Relaxed crystal structures

CuZn2(AsO4)2 (P-1), relaxed in HSE06:
{"group": "P-1", "cell": {"a": 5.092, "b": 5.336, "c": 6.749, "alpha": 70.28, "beta": 87.46, "gamma": 67.74}, "sites": [["Cu", "1a", 0, 0, 0], ["Zn", "2i", 0.2744, 0.2426, 0.3119], ["As", "2i", 0.3639, 0.3543, 0.7772], ["O", "2i", 0.1284, 0.6878, 0.6575], ["O", "2i", 0.2353, 0.2043, 0.004], ["O", "2i", 0.32, 0.6308, 0.1659], ["O", "2i", 0.4129, 0.1519, 0.6228]]}

Zn2MnTa2O8 (C2/c), relaxed in HSE06:
{"group": "C2/c", "cell": {"a": 19.421, "b": 5.909, "c": 5.256, "beta": 90.28}, "sites": [["Zn", "8f", 0.2188, 0.1529, 0.2305], ["Mn", "4e", 0, 0.1521, 0.25], ["Ta", "8f", 0.1171, 0.3427, 0.7322], ["O", "8f", 0.0609, 0.1275, 0.5945], ["O", "8f", 0.0722, 0.3897, 0.0637], ["O", "8f", 0.1791, 0.3959, 0.4324], ["O", "8f", 0.1943, 0.1487, 0.8602]]}

ZnNiTe3O8 (C2), relaxed in HSE06:
{"group": "C2", "cell": {"a": 12.563, "b": 5.239, "c": 11.705, "beta": 98.77}, "sites": [["Zn", "4c", 0.2296, 0, 0.0948], ["Ni", "4c", 0.2335, 0.6092, 0.6039], ["Te", "2a", 0, 0.6549, 0], ["Te", "2b", 0, 0.9601, 0.5], ["Te", "4c", 0.1366, 0.9872, 0.8013], ["Te", "4c", 0.1391, 0.6111, 0.3121], ["O", "4c", 0.0801, 0.877, 0.1042], ["O", "4c", 0.0807, 0.736, 0.6027], ["O", "4c", 0.1147, 0.6798, 0.8886], ["O", "4c", 0.1142, 0.9312, 0.3872], ["O", "4c", 0.1989, 0.4395, 0.4472], ["O", "4c", 0.2016, 0.1588, 0.935], ["O", "4c", 0.2314, 0.2763, 0.7125], ["O", "4c", 0.2382, 0.3015, 0.2272]]}

Zn3CoFe8O16 (P-4m2), relaxed in HSE06:
{"group": "P-4m2", "cell": {"a": 5.967, "c": 8.438}, "sites": [["Zn", "1a", 0, 0, 0], ["Zn", "2g", 0, 0.5, 0.2497], ["Co", "1c", 0.5, 0.5, 0.5], ["Fe", "4j", 0.2502, 0, 0.375], ["Fe", "4k", 0.2502, 0.5, 0.8744], ["O", "4j", 0.2286, 0, 0.6143], ["O", "4j", 0.2711, 0, 0.1358], ["O", "4k", 0.2293, 0.5, 0.6352], ["O", "4k", 0.2714, 0.5, 0.1141]]}

Zn2Ta2VO8 (C2/c), relaxed in HSE06:
{"group": "C2/c", "cell": {"a": 19.224, "b": 5.89, "c": 5.243, "beta": 90.16}, "sites": [["Zn", "8f", 0.2182, 0.1536, 0.2693], ["Ta", "8f", 0.1156, 0.3434, 0.7644], ["V", "4e", 0, 0.1396, 0.25], ["O", "8f", 0.0598, 0.126, 0.9063], ["O", "8f", 0.0706, 0.3856, 0.4295], ["O", "8f", 0.1782, 0.3974, 0.0659], ["O", "8f", 0.1937, 0.1487, 0.6393]]}

ZnNiGeO4 (Pnma), relaxed in HSE06:
{"group": "Pnma", "cell": {"a": 10.28, "b": 6.014, "c": 4.93}, "sites": [["Zn", "4a", 0, 0, 0], ["Ni", "4c", 0.2269, 0.25, 0.4974], ["Ge", "4c", 0.4022, 0.25, 0.9389], ["O", "4c", 0.0586, 0.25, 0.7176], ["O", "4c", 0.4048, 0.25, 0.291], ["O", "8d", 0.1673, 0.5207, 0.2692]]}
